Relaxed structures: Fm-3m NaBr(100) on R3c BaB2O4(11-20)

10 cells of NaBr(100) on 2 of BaB2O4(11-20), with [01-1] along [1-10-1]; the film is strained by +3.7% and +0.1% in the plane and −0.5% along its normal. The learned potential PET-MAD placed the film on the substrate, for up to three pairs of terminations. DFT then relaxed up to 6 Å on each side of the interface, with the rest of the substrate held and the rest of the film rigid, and the same atoms of each slab alone.

The interface (72 B, 36 Ba, 70 Br, 70 Na and 144 O atoms), relaxed in r2SCAN+rVV10:
392
Lattice="8.3411 0 0 4.0384 21.594 0 0 0 51.2" pbc="T T F"
O 5.578 8.431 6.657
O 11.768 19.228 6.657
O 7.723 10.647 7.047
O 5.571 21.444 7.047
Ba 7.705 7.103 7.091
Ba 5.553 17.9 7.091
Ba 6.506 3.115 7.39
O 5.524 5.43 7.36
Ba 4.354 13.912 7.39
O 3.372 16.227 7.36
O 4.082 2.242 7.724
Ba 10.196 10.385 7.699
O 10.272 13.039 7.724
Ba 8.045 21.182 7.699
O 2.054 3.553 7.907
B 5.395 8.79 7.881
O 8.244 14.35 7.907
B 11.585 19.587 7.881
O 3.407 6.454 7.968
O 9.597 17.251 7.968
B 1.131 0.348 8.177
O 8.387 4.83 8.205
B 4.643 5.866 8.245
B 7.321 11.145 8.177
O 6.236 15.627 8.205
B 10.833 16.663 8.245
O 8.345 1.175 8.411
B 3.18 2.916 8.424
O 4.317 9.533 8.406
O 6.194 11.972 8.411
B 9.37 13.713 8.424
O 10.506 20.329 8.406
O 1.543 7.83 8.614
O 7.732 18.627 8.614
B 1.162 4.283 8.682
B 7.351 15.08 8.682
B 2.643 7.137 8.906
O 6.329 8.364 8.898
B 8.833 17.934 8.906
O 4.178 19.161 8.898
O 1.932 0.086 9.347
O 8.121 10.882 9.347
O 4.955 5.728 9.629
O 11.145 16.525 9.629
B 8.027 1.725 9.666
B 5.876 12.522 9.666
O 6.964 2.502 9.832
O 3.327 3.002 9.828
B 4.137 9.82 9.767
O 4.813 13.299 9.832
O 9.517 13.799 9.828
B 10.326 20.617 9.767
O 1.417 4.383 10.075
O 7.606 15.18 10.075
O 3.006 10.383 10.17
O 9.196 21.18 10.17
O 3.107 7.092 10.256
B 6.253 8.663 10.251
O 9.297 17.889 10.256
B 4.102 19.46 10.251
B 1.716 0.645 10.602
O 5.174 9.483 10.642
B 7.906 11.442 10.602
O 11.364 20.28 10.642
O 0.563 1.449 10.711
B 2.45 3.671 10.702
B 4.254 6.38 10.664
O 6.753 12.246 10.711
B 8.64 14.468 10.702
B 10.444 17.177 10.664
Ba 7.289 5.355 11.048
Ba 5.138 16.152 11.048
O 7.091 8.177 11.15
O 4.939 18.974 11.15
Ba 9.62 8.723 11.547
Ba 7.469 19.52 11.547
O 2.494 0.447 11.644
Ba 4.973 1.824 11.602
O 8.683 11.244 11.644
Ba 2.821 12.621 11.602
O 4.707 6.327 11.905
O 10.897 17.124 11.905
O 2.626 3.584 12.013
O 8.815 14.381 12.013
O 6.796 3.584 12.875
O 4.645 14.381 12.875
O 8.878 6.327 12.982
O 6.726 17.124 12.982
Ba 0.788 1.935 13.294
Ba 5.424 8.841 13.343
Ba 6.977 12.732 13.294
Ba 11.613 19.638 13.343
O 6.514 0.51 13.468
O 4.362 11.307 13.468
Ba 3.068 5.41 13.827
O 2.936 8.188 13.797
Ba 9.258 16.207 13.827
O 9.126 18.985 13.797
B 6.616 3.793 14.165
B 8.435 6.498 14.212
O 9.322 9.452 14.221
B 4.464 14.59 14.165
B 6.284 17.295 14.212
O 7.17 20.249 14.221
O 4.527 1.534 14.277
O 2.376 12.332 14.277
B 5.756 0.861 14.489
O 7.236 7.154 14.534
B 3.605 11.658 14.489
O 5.085 17.951 14.534
O 5.51 4.464 14.698
B 2.125 8.758 14.668
O 7.216 10.516 14.655
O 3.359 15.261 14.698
B 8.315 19.555 14.668
O 5.065 21.313 14.655
O 2.614 2.745 15.091
O 7.547 3.296 15.1
B 8.344 9.975 15.074
O 8.804 13.543 15.091
O 5.396 14.093 15.1
B 6.192 20.772 15.074
B 3.706 2.036 15.3
O 9.189 6.035 15.32
B 9.896 12.833 15.3
O 7.038 16.832 15.32
O 6.094 0.636 15.834
O 3.943 11.433 15.834
B 6.801 7.435 15.854
B 4.649 18.232 15.854
B 5.249 4.576 16.08
O 5.709 8.144 16.063
O 2.301 8.695 16.054
B 3.097 15.373 16.08
O 3.558 18.941 16.063
O 8.491 19.492 16.054
B 7.371 3.36 16.487
O 4.121 5.117 16.499
O 8.605 9.862 16.456
B 5.22 14.156 16.487
O 10.311 15.914 16.499
O 6.454 20.659 16.456
O 4.141 1.756 16.62
O 10.331 12.553 16.62
B 8.851 6.259 16.665
B 6.7 17.056 16.665
B 5.34 1.099 16.942
O 6.227 4.053 16.933
O 7.622 6.933 16.877
B 3.189 11.896 16.942
O 4.075 14.85 16.933
O 5.471 17.73 16.877
B 9.71 9.191 16.989
B 7.559 19.988 16.989
Ba 8.315 0.011 17.327
Ba 6.163 10.808 17.327
O 8.182 2.789 17.357
O 6.031 13.586 17.357
O 1.267 5.908 17.686
O 7.457 16.705 17.686
Ba 2.329 3.443 17.811
Ba 8.518 14.24 17.811
Ba 3.882 7.334 17.86
Ba 10.072 18.131 17.86
O 5.783 0.929 18.172
O 3.632 11.726 18.172
O 9.891 8.982 18.28
O 7.74 19.779 18.28
O 5.72 8.982 19.141
O 11.91 19.779 19.141
O 1.612 0.929 19.249
O 7.802 11.726 19.249
Ba 6.501 3.366 19.604
O 5.557 5.892 19.558
Ba 8.084 7.269 19.558
Ba 4.365 14.167 19.627
Ba 5.888 18.046 19.565
O 3.317 16.629 19.67
O 3.996 2.788 19.992
Ba 2.032 10.771 20.135
O 10.221 13.526 20.077
Ba 8.181 21.575 20.111
B 5.531 9.082 20.447
B 11.715 19.92 20.438
B 1.133 0.999 20.476
O 2.116 4.14 20.483
O 3.648 6.905 20.538
B 7.31 11.785 20.469
O 9.715 17.734 20.471
B 4.803 6.097 20.618
O 8.329 14.854 20.585
B 10.859 16.927 20.675
O 8.353 1.762 20.835
B 3.156 3.275 20.883
O 8.271 5.035 20.922
O 6.177 12.526 20.861
B 9.404 14.035 20.983
O 6.176 15.809 21.046
O 10.681 20.673 21.002
O 4.514 9.834 21.052
B 1.051 4.464 21.327
O 6.378 8.396 21.341
O 7.762 18.887 21.254
O 4.224 19.262 21.344
O 1.785 0.333 21.531
O 1.675 7.871 21.459
O 7.97 11.095 21.502
B 7.294 15.226 21.455
B 8.816 18.122 21.471
B 2.758 7.121 21.595
O 5.053 5.527 21.869
O 11.067 16.504 21.992
B 7.848 1.848 22.161
O 3.192 2.928 22.231
B 5.724 12.646 22.206
O 9.51 13.754 22.348
O 6.749 2.561 22.39
B 4.225 9.765 22.434
B 10.349 20.615 22.373
O 4.621 13.323 22.496
O 1.208 4.147 22.683
B 6.248 8.414 22.733
B 4.018 19.219 22.724
O 3.098 6.529 22.837
O 7.485 14.926 22.818
O 9.128 17.681 22.767
O 9.23 21.171 22.797
B 1.474 0.569 22.888
O 3.098 10.297 22.886
B 7.709 11.324 22.858
B 4.226 5.693 23.017
O 0.244 1.188 23.139
B 10.298 16.98 23.087
B 2.265 3.389 23.203
O 5.132 9.082 23.249
O 6.538 12.041 23.168
O 11.222 19.895 23.196
B 8.594 14.228 23.321
Ba 7.195 5.074 23.508
O 7.122 7.817 23.532
O 4.814 18.543 23.532
Ba 4.932 15.878 23.583
O 2.319 0.229 23.843
O 8.531 10.916 23.799
Ba 7.269 19.45 23.904
Ba 9.629 8.593 23.971
Ba 4.793 1.799 24.086
O 4.577 5.09 24.129
Ba 2.669 12.408 24.327
O 10.727 16.793 24.313
O 2.416 3.093 24.459
O 8.817 13.961 24.59
Na 11.173 18.883 25.217
Na 7.373 12.368 25.407
Na 6.252 8.671 25.573
Na 1.642 1.344 25.695
Na 2.833 4.838 25.774
Na 9.594 15.662 25.871
Br 7.081 16.836 25.891
Br 7.598 2.818 26.002
Br 8.514 6.523 26.371
Br 5.004 11.127 26.43
Br 8.945 20.275 26.52
Br 3.878 14.832 26.604
Br 9.225 10.708 26.829
Br 4.295 7.028 26.876
Br 4.673 20.261 26.88
Br 4.107 2.586 27.179
Na 6.046 4.834 27.16
Na 6.741 0.524 27.266
Na 3.166 9.411 27.502
Na 4.924 17.451 27.517
Br 10.781 17.596 29.479
Na 8.455 19.906 29.548
Na 8.585 6.922 29.753
Br 6.463 9.039 29.781
Na 8.568 11.154 29.753
Br 6.579 13.409 29.798
Br 2.351 0.446 29.921
Na 8.708 2.644 29.945
Br 6.534 4.726 29.89
Br 2.303 4.802 29.86
Na 4.404 6.884 29.907
Na 4.563 11.352 29.888
Br 10.615 13.283 29.886
Na 4.335 15.241 29.884
Na 8.609 15.502 29.936
Br 6.481 17.648 29.865
Na 4.394 19.952 29.886
Br 6.562 0.467 29.972
Na 4.329 2.602 29.967
Br 2.343 9.024 30.028
Na 2.395 0.413 32.804
Na 6.565 0.413 32.804
Br 4.467 2.573 32.804
Br 8.637 2.573 32.804
Na 2.368 4.732 32.804
Na 6.539 4.732 32.804
Br 4.44 6.892 32.804
Br 8.611 6.892 32.804
Na 2.342 9.051 32.804
Na 6.513 9.051 32.804
Br 4.414 11.21 32.804
Br 8.585 11.21 32.804
Na 6.486 13.37 32.804
Na 10.657 13.37 32.804
Br 4.388 15.529 32.804
Br 8.558 15.529 32.804
Na 6.46 17.689 32.804
Na 10.63 17.689 32.804
Br 4.361 19.848 32.804
Br 8.532 19.848 32.804
Br 2.395 0.413 35.733
Br 6.565 0.413 35.733
Na 4.467 2.573 35.733
Na 8.637 2.573 35.733
Br 2.368 4.732 35.733
Br 6.539 4.732 35.733
Na 4.44 6.892 35.733
Na 8.611 6.892 35.733
Br 2.342 9.051 35.733
Br 6.513 9.051 35.733
Na 4.414 11.21 35.733
Na 8.585 11.21 35.733
Br 6.486 13.37 35.733
Br 10.657 13.37 35.733
Na 4.388 15.529 35.733
Na 8.558 15.529 35.733
Br 6.46 17.689 35.733
Br 10.63 17.689 35.733
Na 4.361 19.848 35.733
Na 8.532 19.848 35.733
Na 2.395 0.413 38.662
Na 6.565 0.413 38.662
Br 4.467 2.573 38.662
Br 8.637 2.573 38.662
Na 2.368 4.732 38.662
Na 6.539 4.732 38.662
Br 4.44 6.892 38.662
Br 8.611 6.892 38.662
Na 2.342 9.051 38.662
Na 6.513 9.051 38.662
Br 4.414 11.21 38.662
Br 8.585 11.21 38.662
Na 6.486 13.37 38.662
Na 10.657 13.37 38.662
Br 4.388 15.529 38.662
Br 8.558 15.529 38.662
Na 6.46 17.689 38.662
Na 10.63 17.689 38.662
Br 4.361 19.848 38.662
Br 8.532 19.848 38.662
Br 2.394 0.41 41.577
Br 6.564 0.41 41.577
Na 4.477 2.576 41.614
Na 8.648 2.576 41.614
Br 2.367 4.729 41.577
Br 6.538 4.729 41.577
Na 4.451 6.895 41.614
Na 8.621 6.895 41.614
Br 2.341 9.048 41.577
Br 6.511 9.048 41.577
Na 4.424 11.214 41.614
Na 8.595 11.214 41.614
Br 6.485 13.367 41.577
Br 10.655 13.367 41.577
Na 4.398 15.533 41.614
Na 8.568 15.533 41.614
Br 6.458 17.686 41.577
Br 10.629 17.686 41.577
Na 4.371 19.851 41.614
Na 8.542 19.851 41.614
Na 2.398 0.411 44.458
Na 6.569 0.411 44.458
Na 2.372 4.73 44.458
Na 6.543 4.73 44.458
Na 2.346 9.049 44.458
Na 6.516 9.049 44.458
Na 6.49 13.368 44.458
Na 10.66 13.368 44.458
Na 6.463 17.686 44.458
Na 10.634 17.686 44.458
Br 4.468 2.568 44.58
Br 8.639 2.568 44.58
Br 4.442 6.887 44.58
Br 8.613 6.887 44.58
Br 4.416 11.206 44.58
Br 8.586 11.206 44.58
Br 4.389 15.525 44.58
Br 8.56 15.525 44.58
Br 4.363 19.843 44.58
Br 8.533 19.843 44.58

The strained slab of Fm-3m NaBr(100) alone (70 Br and 70 Na atoms), relaxed in r2SCAN+rVV10:
140
Lattice="8.3411 0 0 4.0384 21.594 0 0 0 30.72" pbc="T T F"
Br 4.455 2.571 6.515
Br 8.627 2.57 6.514
Br 4.424 6.888 6.517
Br 8.595 6.889 6.517
Br 4.402 11.204 6.519
Br 8.573 11.207 6.517
Br 4.372 15.52 6.521
Br 8.542 15.525 6.515
Br 4.342 19.844 6.518
Br 8.512 19.844 6.518
Na 2.38 0.411 6.639
Na 6.558 0.413 6.643
Na 2.362 4.733 6.638
Na 6.533 4.727 6.641
Na 2.334 9.047 6.638
Na 6.502 9.047 6.641
Na 6.474 13.366 6.64
Na 10.643 13.364 6.64
Na 6.451 17.685 6.639
Na 10.619 17.685 6.643
Br 2.375 0.409 9.515
Br 6.547 0.414 9.514
Na 4.447 2.571 9.474
Na 8.621 2.574 9.475
Br 2.349 4.726 9.515
Br 6.521 4.732 9.517
Na 4.423 6.89 9.475
Na 8.595 6.889 9.475
Br 2.322 9.044 9.514
Br 6.493 9.049 9.516
Na 4.399 11.208 9.475
Na 8.572 11.207 9.473
Br 6.474 13.368 9.516
Br 10.637 13.364 9.515
Na 4.367 15.52 9.471
Na 8.525 15.527 9.471
Br 6.441 17.685 9.515
Br 10.606 17.684 9.515
Na 4.343 19.844 9.476
Na 8.513 19.847 9.473
Na 2.374 0.413 12.429
Na 6.545 0.413 12.429
Br 4.446 2.573 12.429
Br 8.617 2.573 12.429
Na 2.348 4.732 12.429
Na 6.518 4.732 12.429
Br 4.42 6.891 12.429
Br 8.59 6.891 12.429
Na 2.321 9.051 12.429
Na 6.492 9.051 12.429
Br 4.393 11.21 12.429
Br 8.564 11.21 12.429
Na 6.465 13.37 12.429
Na 10.636 13.37 12.429
Br 4.367 15.529 12.429
Br 8.537 15.529 12.429
Na 6.439 17.688 12.429
Na 10.61 17.688 12.429
Br 4.34 19.848 12.429
Br 8.511 19.848 12.429
Br 2.374 0.413 15.358
Br 6.545 0.413 15.358
Na 4.446 2.573 15.358
Na 8.617 2.573 15.358
Br 2.348 4.732 15.358
Br 6.518 4.732 15.358
Na 4.42 6.891 15.358
Na 8.59 6.891 15.358
Br 2.321 9.051 15.358
Br 6.492 9.051 15.358
Na 4.393 11.21 15.358
Na 8.564 11.21 15.358
Br 6.465 13.37 15.358
Br 10.636 13.37 15.358
Na 4.367 15.529 15.358
Na 8.537 15.529 15.358
Br 6.439 17.688 15.358
Br 10.61 17.688 15.358
Na 4.34 19.848 15.358
Na 8.511 19.848 15.358
Na 2.374 0.413 18.288
Na 6.545 0.413 18.288
Br 4.446 2.573 18.288
Br 8.617 2.573 18.288
Na 2.348 4.732 18.288
Na 6.518 4.732 18.288
Br 4.42 6.891 18.288
Br 8.59 6.891 18.288
Na 2.321 9.051 18.288
Na 6.492 9.051 18.288
Br 4.393 11.21 18.288
Br 8.564 11.21 18.288
Na 6.465 13.37 18.288
Na 10.636 13.37 18.288
Br 4.367 15.529 18.288
Br 8.537 15.529 18.288
Na 6.439 17.688 18.288
Na 10.61 17.688 18.288
Br 4.34 19.848 18.288
Br 8.511 19.848 18.288
Br 2.373 0.41 21.202
Br 6.543 0.41 21.202
Na 4.456 2.576 21.24
Na 8.627 2.576 21.24
Br 2.346 4.729 21.202
Br 6.517 4.729 21.202
Na 4.43 6.895 21.24
Na 8.6 6.895 21.24
Br 2.32 9.048 21.202
Br 6.49 9.048 21.202
Na 4.403 11.214 21.24
Na 8.574 11.214 21.24
Br 6.464 13.367 21.202
Br 10.635 13.367 21.202
Na 4.377 15.532 21.24
Na 8.547 15.532 21.24
Br 6.438 17.685 21.202
Br 10.608 17.685 21.202
Na 4.351 19.851 21.24
Na 8.521 19.851 21.24
Na 2.378 0.411 24.083
Na 6.548 0.411 24.083
Na 2.351 4.73 24.083
Na 6.522 4.73 24.083
Na 2.325 9.049 24.083
Na 6.496 9.049 24.083
Na 6.469 13.367 24.083
Na 10.64 13.367 24.083
Na 6.443 17.686 24.083
Na 10.613 17.686 24.083
Br 4.448 2.568 24.206
Br 8.618 2.568 24.206
Br 4.421 6.887 24.206
Br 8.592 6.887 24.206
Br 4.395 11.206 24.206
Br 8.565 11.206 24.206
Br 4.368 15.524 24.206
Br 8.539 15.524 24.206
Br 4.342 19.843 24.206
Br 8.513 19.843 24.206
